Relaxed crystal structures

GaAl2C (R-3m), relaxed in r2SCAN:
{"group": "R-3m", "cell": {"a": 3.111, "c": 20.967}, "sites": [["Ga", "3a", 0, 0, 0], ["Al", "6c", 0, 0, 0.118], ["C", "3b", 0, 0, 0.5]]}

GaAl2C (P3m1), relaxed in r2SCAN:
{"group": "P3m1", "cell": {"a": 3.083, "c": 6.762}, "sites": [["C", "1a", 0, 0, 0], ["Al", "1b", "1/3", "2/3", 0.1453], ["Ga", "1b", "1/3", "2/3", 0.5178], ["Al", "1c", "2/3", "1/3", 0.8408]]}

GaAl2C (P-3m1), relaxed in r2SCAN:
{"group": "P-3m1", "cell": {"a": 3.136, "c": 13.541}, "sites": [["Al", "2c", 0, 0, 0.0956], ["C", "2d", "1/3", "2/3", 0.1744], ["Al", "2d", "2/3", "1/3", 0.2462], ["Ga", "2d", "2/3", "1/3", 0.4308]]}

GaAl2C (P-3m1), relaxed in r2SCAN:
{"group": "P-3m1", "cell": {"a": 3.065, "c": 6.709}, "sites": [["C", "1a", 0, 0, 0], ["Al", "2d", "1/3", "2/3", 0.1561], ["Ga", "1b", 0, 0, 0.5]]}

GaAl2C (R-3m), relaxed in r2SCAN:
{"group": "R-3m", "cell": {"a": 3.063, "c": 19.474}, "sites": [["C", "3a", 0, 0, 0], ["Al", "6c", 0, 0, 0.28], ["Ga", "3b", 0, 0, 0.5]]}

GaAl2C (P3m1), relaxed in r2SCAN:
{"group": "P3m1", "cell": {"a": 3.166, "c": 13.88}, "sites": [["C", "1a", 0, 0, 0], ["Al", "1b", "1/3", "2/3", 0.076], ["C", "1b", "1/3", "2/3", 0.2132], ["Al", "1a", 0, 0, 0.2551], ["Ga", "1a", 0, 0, 0.45], ["Al", "1b", "1/3", "2/3", 0.6023], ["Ga", "1c", "2/3", "1/3", 0.7488], ["Al", "1c", "2/3", "1/3", 0.9302]]}

Be2GaC (P-3m1), relaxed in r2SCAN:
{"group": "P-3m1", "cell": {"a": 2.991, "c": 10.331}, "sites": [["Be", "2d", "2/3", "1/3", 0.0666], ["C", "2d", "1/3", "2/3", 0.1229], ["Be", "2c", 0, 0, 0.181], ["Ga", "2d", "1/3", "2/3", 0.3841]]}

Be2GaC (R-3m), relaxed in r2SCAN:
{"group": "R-3m", "cell": {"a": 2.97, "c": 33.956}, "sites": [["Be", "6c", 0, 0, 0.0547], ["Ga", "6c", 0, 0, 0.1324], ["C", "6c", 0, 0, 0.3706], ["Be", "6c", 0, 0, 0.6869]]}

GaAl2C (P3m1), relaxed in PBEsol:
{"group": "P3m1", "cell": {"a": 3.075, "c": 6.772}, "sites": [["C", "1a", 0, 0, 0], ["Al", "1b", "1/3", "2/3", 0.1472], ["Ga", "1b", "1/3", "2/3", 0.5194], ["Al", "1c", "2/3", "1/3", 0.8417]]}

GaAl2C (P-3m1), relaxed in r2SCAN:
{"group": "P-3m1", "cell": {"a": 3.453, "c": 11.92}, "sites": [["Al", "2d", "2/3", "1/3", 0.0762], ["C", "2d", "1/3", "2/3", 0.1025], ["Al", "2d", "1/3", "2/3", 0.2647], ["Ga", "2c", 0, 0, 0.3998]]}

Cd2GaC (P-31m), relaxed in r2SCAN:
{"group": "P-31m", "cell": {"a": 4.965, "c": 27.92}, "sites": [["C", "2c", "1/3", "2/3", 0], ["C", "6i", 0.1667, 0.8333, 0], ["Cd", "2e", 0, 0, 0.1323], ["Cd", "4h", "1/3", "2/3", 0.1383], ["Cd", "6k", 0.6677, 0, 0.2443], ["Ga", "2e", 0, 0, 0.3764], ["Cd", "4h", "1/3", "2/3", 0.3466], ["Ga", "6k", 0.339, 0, 0.4566]]}

Hg2GaC (P21/c), relaxed in r2SCAN:
{"group": "P2_1/c", "cell": {"a": 31.966, "b": 4.301, "c": 4.901, "beta": 92.14}, "sites": [["C", "4e", 0, 0.0835, 0.875], ["C", "4e", 0, 0.0836, 0.375], ["Ga", "4e", 0.5364, 0.393, 0.0079], ["Ga", "4e", 0.5765, 0.8957, 0.0143], ["Hg", "4e", 0.6571, 0.0242, 0.0236], ["Hg", "4e", 0.7287, 0.508, 0.0425], ["Hg", "4e", 0.8057, 0.0019, 0.0089], ["Hg", "4e", 0.8873, 0.4996, 0.032]]}

Be2GaC (R-3m), relaxed in r2SCAN:
{"group": "R-3m", "cell": {"a": 3.038, "c": 173.946}, "sites": [["Be", "6c", 0, 0, 0.0108], ["Be", "6c", 0, 0, 0.0323], ["Be", "6c", 0, 0, 0.0539], ["Be", "6c", 0, 0, 0.0756], ["Be", "6c", 0, 0, 0.2508], ["Be", "6c", 0, 0, 0.2723], ["Be", "6c", 0, 0, 0.2938], ["Be", "6c", 0, 0, 0.3154], ["Be", "6c", 0, 0, 0.3369], ["Be", "6c", 0, 0, 0.3585], ["Be", "6c", 0, 0, 0.38], ["Be", "6c", 0, 0, 0.4015], ["Ga", "6c", 0, 0, 0.1211], ["Ga", "6c", 0, 0, 0.16], ["Ga", "6c", 0, 0, 0.1994], ["Ga", "6c", 0, 0, 0.4269], ["Ga", "6c", 0, 0, 0.4419], ["Ga", "6c", 0, 0, 0.4801], ["C", "6c", 0, 0, 0.0215], ["C", "6c", 0, 0, 0.0647], ["C", "6c", 0, 0, 0.2831], ["C", "6c", 0, 0, 0.3262], ["C", "6c", 0, 0, 0.3692], ["C", "6c", 0, 0, 0.4124]]}

Be2GaC (P-3m1), relaxed in r2SCAN:
{"group": "P-3m1", "cell": {"a": 3.029, "c": 59.157}, "sites": [["Be", "2c", 0, 0, 0.0317], ["Be", "2c", 0, 0, 0.0952], ["Be", "2c", 0, 0, 0.1585], ["Be", "2c", 0, 0, 0.2226], ["Be", "2d", "2/3", "1/3", 0.2429], ["Be", "2d", "2/3", "1/3", 0.1798], ["Be", "2d", "2/3", "1/3", 0.1162], ["Be", "2d", "2/3", "1/3", 0.0529], ["Be", "2d", "1/3", "2/3", 0.0106], ["Be", "2d", "1/3", "2/3", 0.0739], ["Be", "2d", "1/3", "2/3", 0.1374], ["Be", "2d", "1/3", "2/3", 0.2006], ["C", "2c", 0, 0, 0.0634], ["C", "2c", 0, 0, 0.1903], ["C", "2d", "2/3", "1/3", 0.148], ["C", "2d", "2/3", "1/3", 0.0211], ["C", "2d", "1/3", "2/3", 0.1057], ["C", "2d", "1/3", "2/3", 0.2328], ["Ga", "2d", "1/3", "2/3", 0.276], ["Ga", "2d", "1/3", "2/3", 0.3202], ["Ga", "2c", 0, 0, 0.3568], ["Ga", "2c", 0, 0, 0.4004], ["Ga", "2d", "2/3", "1/3", 0.4374], ["Ga", "2d", "2/3", "1/3", 0.4815]]}

In2GaC (P21/c), relaxed in r2SCAN:
{"group": "P2_1/c", "cell": {"a": 33.28, "b": 4.326, "c": 4.858, "beta": 98.69}, "sites": [["C", "4e", 0, 0.0839, 0.875], ["C", "4e", 0, 0.084, 0.375], ["Ga", "4e", 0.5354, 0.3964, 0.0366], ["Ga", "4e", 0.5754, 0.8971, 0.0783], ["In", "4e", 0.6558, 0.012, 0.1613], ["In", "4e", 0.7229, 0.5053, 0.2314], ["In", "4e", 0.8121, -0.001, -0.1771], ["In", "4e", 0.8846, 0.5, -0.1017]]}
